Relaxed structures: TiAl(101) on Ti-ended Ti2SnC(0001) (211 MAX structure)

The metal film is strained to fit the substrate, and the learned potential PET-MAD placed it. DFT then relaxed the substrate's upper half and the film's two nearest planes, with the rest of the film rigid.

The substrate's slab alone (16 C, 16 Sn and 32 Ti atoms), relaxed in r2SCAN+rVV10:
64
Lattice="4.7342 2.7333 0 -6.3122 10.9331 0 0 0 32.0303" pbc="T T F"
Sn 0.005 1.819 5.5
Sn -1.573 4.552 5.5
Sn 1.583 4.552 5.5
Sn -3.151 7.286 5.5
Sn 0.005 7.286 5.5
Sn -4.729 10.019 5.5
Sn -1.573 10.019 5.5
Sn -3.151 12.752 5.5
Ti 1.578 0.911 7.999
Ti 0 3.644 7.999
Ti 3.156 3.644 7.999
Ti -1.578 6.378 7.999
Ti 1.578 6.378 7.999
Ti -3.156 9.111 7.999
Ti 0 9.111 7.999
Ti -1.578 11.844 7.999
C 0 0 9.098
C -1.578 2.733 9.098
C 1.578 2.733 9.098
C -3.156 5.467 9.098
C 0 5.467 9.098
C -4.734 8.2 9.098
C -1.578 8.2 9.098
C -3.156 10.933 9.098
Ti 0 1.822 10.214
Ti 3.156 1.822 10.214
Ti -1.578 4.556 10.214
Ti 1.578 4.555 10.214
Ti -3.156 7.289 10.214
Ti 0 7.289 10.214
Ti -4.734 10.022 10.214
Ti -1.578 10.022 10.214
Sn 1.578 0.911 12.525
Sn 0 3.644 12.525
Sn 3.156 3.644 12.525
Sn -1.578 6.378 12.525
Sn 1.578 6.378 12.525
Sn -3.156 9.111 12.525
Sn 0 9.111 12.525
Sn -1.578 11.844 12.525
Ti 0 1.822 14.841
Ti 3.156 1.822 14.841
Ti -1.578 4.555 14.841
Ti 1.578 4.555 14.841
Ti -3.156 7.288 14.841
Ti 0 7.288 14.841
Ti -4.734 10.022 14.841
Ti -1.578 10.022 14.841
C 0 0 15.992
C -1.578 2.733 15.992
C 1.578 2.733 15.992
C -3.156 5.466 15.992
C 0 5.466 15.992
C -4.734 8.2 15.992
C -1.578 8.2 15.992
C -3.156 10.933 15.992
Ti 1.578 0.911 17.037
Ti 0 3.644 17.037
Ti 3.156 3.644 17.037
Ti -1.578 6.378 17.037
Ti 1.578 6.377 17.037
Ti -3.156 9.111 17.037
Ti 0 9.111 17.037
Ti -1.578 11.844 17.037

The strained film alone (20 Al and 20 Ti atoms), relaxed in r2SCAN+rVV10:
40
Lattice="4.7342 2.7333 0 -6.3122 10.9331 0 0 0 32.0303" pbc="T T F"
Al -0.128 1.687 19.214
Al 2.396 6.06 19.214
Al 0.187 7.7 19.214
Al -2.022 9.34 19.214
Al -4.231 10.98 19.214
Ti 2.275 2.979 19.315
Ti 0.066 4.619 19.315
Ti -2.143 6.259 19.315
Ti -4.352 7.899 19.315
Ti -1.828 12.272 19.315
Al 0.551 3.076 21.555
Ti 2.899 4.461 21.581
Al -1.659 4.716 21.555
Ti 0.69 6.101 21.581
Ti -1.519 7.741 21.581
Al 0.866 9.089 21.555
Ti -3.728 9.381 21.581
Al -1.343 10.729 21.555
Ti -5.938 11.021 21.581
Al -3.552 12.369 21.555
Ti 1.081 1.557 23.869
Al 3.448 2.923 23.869
Ti -1.128 3.197 23.869
Al 1.239 4.563 23.869
Al -0.97 6.203 23.869
Ti 1.397 7.57 23.869
Al -3.18 7.843 23.869
Ti -0.813 9.21 23.869
Al -5.389 9.483 23.869
Ti -3.022 10.85 23.869
Al -0.469 1.605 26.177
Ti 1.898 2.972 26.177
Ti -0.311 4.612 26.177
Al 2.056 5.978 26.177
Ti -2.52 6.252 26.177
Al -0.153 7.618 26.177
Al -2.362 9.258 26.177
Ti 0.004 10.625 26.177
Al -4.572 10.898 26.177
Ti -2.205 12.265 26.177
